Relaxed surfaces of LaNi2B2C (I4/mmm)

Miller indices refer to the conventional cell with roughly a = 3.8 Å, c = 9.7 Å. A slab's termination, or an adsorbate's site, needn't be the most stable one. Unless it was free, the lattice is the bulk crystal's, which may come from another functional.

A (112) slab (10 B, 5 C, 5 La and 10 Ni atoms), relaxed in r2SCAN:
30
Lattice="5.344 0 0 0 5.5704 0 0 0 26.4486" pbc="T T F"
B 0 2.819 8.098
La 2.672 4.23 8.375
C 0 4.211 8.459
Ni 1.257 1.391 8.725
Ni 4.087 1.391 8.725
B 0 5.474 9.251
B 2.672 1.703 10.122
C 2.672 3.029 10.821
Ni 1.333 0.158 10.907
Ni 4.011 0.158 10.907
La 0 3.019 10.907
B 2.672 4.3 11.584
B 0 0.415 12.51
C 0 1.725 13.224
La 2.672 1.725 13.224
Ni 1.345 4.51 13.224
Ni 3.999 4.51 13.224
B 0 3.036 13.938
B 2.672 4.721 14.864
La 0 0.431 15.542
Ni 1.333 3.293 15.542
Ni 4.011 3.293 15.542
C 2.672 0.422 15.628
B 2.672 1.747 16.327
B 0 3.547 17.197
Ni 1.257 2.06 17.724
Ni 4.087 2.06 17.724
C 0 4.81 17.989
La 2.672 4.791 18.074
B 0 0.632 18.351

A (110) slab (20 B, 10 C, 10 La and 20 Ni atoms), relaxed in r2SCAN:
60
Lattice="5.344 0 0 0 9.7754 0 0 0 29" pbc="T T F"
Ni 1.336 7.332 8.134
Ni 4.008 7.332 8.134
La 0 0.132 9.014
La 2.672 4.756 9.014
C 2.672 0.113 9.094
C 0 4.775 9.094
B 0 6.267 9.159
B 2.672 8.396 9.159
B 2.672 1.509 9.45
B 0 3.379 9.45
Ni 1.336 7.332 10.536
Ni 4.008 7.332 10.536
Ni 1.336 2.444 10.605
Ni 4.008 2.444 10.605
C 2.672 4.903 11.746
C 0 9.76 11.746
La 0 4.95 11.836
B 2.672 6.393 11.81
B 0 8.27 11.81
La 2.672 9.713 11.836
B 0 1.469 11.883
B 2.672 3.419 11.883
Ni 1.336 2.444 13.198
Ni 4.008 2.444 13.198
Ni 1.336 7.332 13.175
Ni 4.008 7.332 13.175
La 0 0 14.5
C 2.672 0 14.5
B 2.672 1.49 14.509
B 0 3.398 14.509
C 0 4.888 14.5
La 2.672 4.888 14.5
B 0 6.378 14.491
B 2.672 8.285 14.491
Ni 1.336 2.444 15.825
Ni 4.008 2.444 15.825
Ni 1.336 7.332 15.802
Ni 4.008 7.332 15.802
B 2.672 6.357 17.117
B 0 8.307 17.117
La 2.672 0.062 17.164
B 0 1.506 17.19
B 2.672 3.382 17.19
La 0 4.825 17.164
C 0 0.015 17.254
C 2.672 4.872 17.254
Ni 1.336 7.332 18.395
Ni 4.008 7.332 18.395
Ni 1.336 2.444 18.464
Ni 4.008 2.444 18.464
B 0 6.397 19.55
B 2.672 8.267 19.55
B 2.672 1.379 19.841
B 0 3.509 19.841
C 0 5.001 19.906
C 2.672 9.662 19.906
La 2.672 5.02 19.986
La 0 9.643 19.986
Ni 1.336 2.444 20.866
Ni 4.008 2.444 20.866

A (213) slab (28 B, 14 C, 14 La and 28 Ni atoms), relaxed in r2SCAN:
84
Lattice="8.4496 0 0 -1.6899 11.0119 0 0 0 26.1412" pbc="T T F"
La -1.513 10.853 7.929
B 2.354 1.825 8.188
B 1.747 7.337 8.186
C 2.499 0.421 8.518
Ni 0.887 3.068 8.506
C 1.722 5.954 8.505
Ni 0.129 8.489 8.603
Ni 3.271 3.412 9.097
La 4.304 6.259 9.129
Ni 2.516 8.918 9.092
La 5 0.811 9.218
B 1.712 4.695 9.279
B 0.891 10.152 9.293
B 7.633 2.51 9.438
B 6.727 8.099 9.454
Ni 5.095 9.255 9.849
Ni 6.004 3.752 9.873
C 7.564 1.133 9.971
C 6.714 6.74 10.011
Ni -0.023 4.23 10.479
Ni -0.857 9.689 10.535
B 6.725 5.444 10.732
B 4.276 3.243 10.823
La 0.823 7.007 10.822
B 5.878 10.878 10.757
La 1.662 1.557 10.865
B 3.398 8.755 10.869
Ni 2.531 4.547 11.211
Ni 1.687 10.041 11.226
C 4.246 1.9 11.502
C 3.41 7.405 11.514
Ni 5.066 4.93 11.934
Ni 4.216 10.418 11.959
B 4.241 0.616 12.249
La 6.75 2.338 12.317
B 3.396 6.119 12.25
B 0.83 4.056 12.376
La 5.895 7.824 12.363
B 0.017 9.553 12.412
Ni 7.579 5.295 12.693
Ni 6.742 10.79 12.692
C 0.829 2.734 13.069
C 0.016 8.218 13.073
Ni 2.552 0.162 13.45
Ni 1.716 5.657 13.448
B 0.828 1.399 13.73
La 3.4 3.128 13.778
B 0.015 6.896 13.766
La 2.544 8.615 13.825
B 5.899 4.833 13.891
B 5.053 10.336 13.893
Ni 5.079 0.534 14.182
Ni 4.229 6.023 14.207
C 5.885 3.547 14.627
C 5.049 9.053 14.639
Ni 7.608 0.911 14.915
Ni 6.764 6.405 14.93
B 5.897 2.197 15.272
La 0.022 3.945 15.319
B 5.019 7.709 15.319
La -0.817 9.395 15.276
B 3.416 0.074 15.384
B 2.57 5.509 15.41
Ni 1.702 1.263 15.606
Ni 0.868 6.722 15.662
C 2.58 4.212 16.13
C 1.73 9.819 16.17
Ni 4.2 1.698 16.293
Ni 3.29 7.2 16.269
B 2.567 2.853 16.687
B 1.661 8.442 16.703
B -0.047 0.8 16.848
B -0.867 6.257 16.862
La 4.294 10.142 16.923
Ni 6.779 2.034 17.049
La 4.991 4.693 17.012
Ni 6.023 7.54 17.044
Ni 0.716 2.463 17.538
C 7.573 4.998 17.637
Ni -0.042 7.884 17.635
C 6.795 10.532 17.624
B 7.548 3.615 17.956
B 6.94 9.127 17.953
La 2.358 0.099 18.213
